Relaxed surfaces of InAg2Te3 (Imm2)

Miller indices refer to the conventional cell with roughly a = 13.6 Å, b = 4.4 Å, c = 6.5 Å. A slab's termination, or an adsorbate's site, needn't be the most stable one. Unless it was free, the lattice is the bulk crystal's, which may come from another functional.

A (101) slab (8 Ag, 4 In and 12 Te atoms), relaxed in RPBE with the first 8 atoms held:
24
Lattice="8.0664 0 0 -2.6006 8.7833 0 0 0 24.9573" pbc="T T F"
Ag 5.442 3.999 11.185
Ag 4.141 8.391 11.185
Te 1.325 0.392 11.755
Te 0.025 4.784 11.755
Ag 1.378 2.796 13.203
Ag 0.077 7.188 13.203
Te 4.092 3.6 13.69
Te 2.792 7.992 13.69
Te 1.538 2.845 7.422
Te 0.238 7.235 7.413
Ag 7.131 2.099 8.085
Ag 5.825 6.514 8.082
In 2.552 0.752 9.175
In 1.249 5.151 9.178
Te 5.233 1.547 9.865
Te 3.935 5.944 9.864
In 5.386 1.657 15.313
In 4.198 5.949 15.329
Te 0.031 2.39 15.679
Te -1.147 6.827 15.771
Ag 1.827 0.57 16.79
Ag 0.556 4.906 16.769
Te 3.905 2.06 17.857
Te 3.105 4.795 17.85

A (101) slab (8 Ag, 4 In and 12 Te atoms), relaxed in RPBE with the first 12 atoms held:
24
Lattice="8.0664 0 0 -2.6006 8.7833 0 0 0 24.9573" pbc="T T F"
Te 1.538 2.845 6.172
Te 0.238 7.235 6.163
Ag 7.131 2.099 6.835
Ag 5.825 6.514 6.832
In 2.552 0.752 7.925
In 1.249 5.151 7.928
Te 5.233 1.547 8.615
Te 3.935 5.944 8.614
Ag 5.442 3.999 9.935
Ag 4.141 8.391 9.935
Te 1.325 0.392 10.505
Te 0.025 4.784 10.505
Ag 1.275 2.766 12.035
Ag 0.069 7.184 12.019
Te 4.029 3.618 12.414
Te 2.775 7.953 12.734
In 5.322 1.718 14.121
In 4.205 5.869 14.199
Te -0.018 2.408 14.506
Te -1.158 6.797 14.583
Ag 1.761 0.554 15.588
Ag 0.561 4.91 15.607
Te 3.862 2.017 16.667
Te 3.099 4.752 16.706

A (101) slab with CO2H added as an adsorbate (8 Ag, 1 C, 1 H, 4 In, 2 O and 12 Te atoms), relaxed in RPBE with the first 12 atoms held:
28
Lattice="8.0664 0 0 -2.6006 8.7833 0 0 0 24.9573" pbc="T T F"
Te 3.905 2.06 5.85
Te 3.105 4.795 5.857
Ag 1.827 0.57 6.918
Ag 0.556 4.906 6.938
Te -1.147 6.827 7.936
Te 0.031 2.39 8.028
In 5.386 1.657 8.394
In 4.198 5.949 8.379
Te 4.092 3.6 10.018
Te 2.792 7.992 10.018
Ag 1.378 2.796 10.505
Ag 0.077 7.188 10.505
Te 1.358 0.401 12.045
Te 0.253 4.842 12.107
Ag 5.774 3.705 12.23
Ag 4.132 8.636 12.521
Te 5.167 1.645 14.037
Te 3.951 6.332 14.296
Ag -1.531 5.383 14.459
In 2.502 0.642 14.647
In 1.416 5.022 14.747
Ag 7.099 2.485 15.681
H 3.555 8.656 16.002
Te -0.069 7.012 16.253
Te 1.578 2.745 16.468
C 3.944 6.841 16.522
O 3.739 8.132 16.819
O 4.124 5.98 17.335

A (101) slab with CO2H added as an adsorbate (8 Ag, 1 C, 1 H, 4 In, 2 O and 12 Te atoms), relaxed in RPBE with the first 12 atoms held:
28
Lattice="8.0664 0 0 -2.6006 8.7833 0 0 0 24.9573" pbc="T T F"
Te 3.905 2.06 5.85
Te 3.105 4.795 5.857
Ag 1.827 0.57 6.918
Ag 0.556 4.906 6.938
Te -1.147 6.827 7.936
Te 0.031 2.39 8.028
In 5.386 1.657 8.394
In 4.198 5.949 8.379
Te 4.092 3.6 10.018
Te 2.792 7.992 10.018
Ag 1.378 2.796 10.505
Ag 0.077 7.188 10.505
Te 0.014 4.726 12.042
Te 1.378 0.46 12.1
Ag 4.181 8.427 12.542
Ag 5.419 3.959 12.577
Ag -1.524 6.732 13.544
Te 5.273 1.524 13.992
Te 3.783 5.932 13.993
In 2.611 0.805 14.693
In 1.048 5.013 14.679
Ag 7.083 2.206 15.822
H 3.59 8.016 15.936
Te -0.262 7.103 16.129
C 4.135 6.197 16.228
Te 1.523 2.827 16.489
O 3.87 7.438 16.68
O 4.483 5.289 16.927

A (101) slab with CO2H added as an adsorbate (8 Ag, 1 C, 1 H, 4 In, 2 O and 12 Te atoms), relaxed in RPBE with the first 12 atoms held:
28
Lattice="8.0664 0 0 -2.6006 8.7833 0 0 0 24.9573" pbc="T T F"
Te 3.905 2.06 5.85
Te 3.105 4.795 5.857
Ag 1.827 0.57 6.918
Ag 0.556 4.906 6.938
Te -1.147 6.827 7.936
Te 0.031 2.39 8.028
In 5.386 1.657 8.394
In 4.198 5.949 8.379
Te 4.092 3.6 10.018
Te 2.792 7.992 10.018
Ag 1.378 2.796 10.505
Ag 0.077 7.188 10.505
Te 0.169 4.864 12.075
Te 1.512 0.456 12.19
Ag 5.603 3.905 12.381
Ag 4.451 8.299 12.845
Te 3.612 5.712 13.424
Te 5.526 1.572 13.966
Ag -1.636 6.167 13.982
In 2.889 0.801 14.765
Ag 7.387 2.277 15.759
In 2.438 5.31 16.016
Te -0.012 7.005 16.029
Te 1.774 2.601 16.774
O 4.655 4.909 17.122
O 3.179 6.446 17.814
C 4.299 5.816 17.916
H 4.957 6.111 18.757

A (101) slab with CO2H added as an adsorbate (8 Ag, 1 C, 1 H, 4 In, 2 O and 12 Te atoms), relaxed in RPBE with the first 12 atoms held:
28
Lattice="8.0664 0 0 -2.6006 8.7833 0 0 0 24.9573" pbc="T T F"
Te 3.905 2.06 5.85
Te 3.105 4.795 5.857
Ag 1.827 0.57 6.918
Ag 0.556 4.906 6.938
Te -1.147 6.827 7.936
Te 0.031 2.39 8.028
In 5.386 1.657 8.394
In 4.198 5.949 8.379
Te 4.092 3.6 10.018
Te 2.792 7.992 10.018
Ag 1.378 2.796 10.505
Ag 0.077 7.188 10.505
Te 1.423 0.433 12.116
Te 0.176 4.828 12.112
Ag 5.508 3.8 12.446
Ag 4.286 8.347 12.643
Te 3.517 5.75 13.358
Ag -1.788 6.334 13.95
Te 5.493 1.502 14.123
Ag -0.591 3.498 14.507
In 2.74 0.925 14.68
In 2.325 5.488 15.955
Te -0.144 7.163 16.024
Te 1.3 2.817 16.364
O 4.477 4.935 17.066
O 3.072 6.509 17.814
C 4.157 5.821 17.899
H 4.822 6.042 18.757

A (101) slab (8 Ag, 4 In and 12 Te atoms), relaxed in RPBE with the first 12 atoms held:
24
Lattice="8.0664 0 0 -2.6006 8.7833 0 0 0 24.9573" pbc="T T F"
Te 3.905 2.06 5.85
Te 3.105 4.795 5.857
Ag 1.827 0.57 6.918
Ag 0.556 4.906 6.938
Te -1.147 6.827 7.936
Te 0.031 2.39 8.028
In 5.386 1.657 8.394
In 4.198 5.949 8.379
Te 4.092 3.6 10.018
Te 2.792 7.992 10.018
Ag 1.378 2.796 10.505
Ag 0.077 7.188 10.505
Te 1.415 0.417 12.07
Te 0.109 4.81 12.072
Ag 5.522 4.022 12.484
Ag 4.231 8.419 12.516
Te 5.329 1.58 13.854
Te 4.033 5.967 13.853
In 2.673 0.788 14.629
In 1.37 5.184 14.626
Ag 7.237 2.133 15.628
Ag 5.923 6.542 15.636
Te 1.627 2.869 16.375
Te 0.32 7.259 16.379
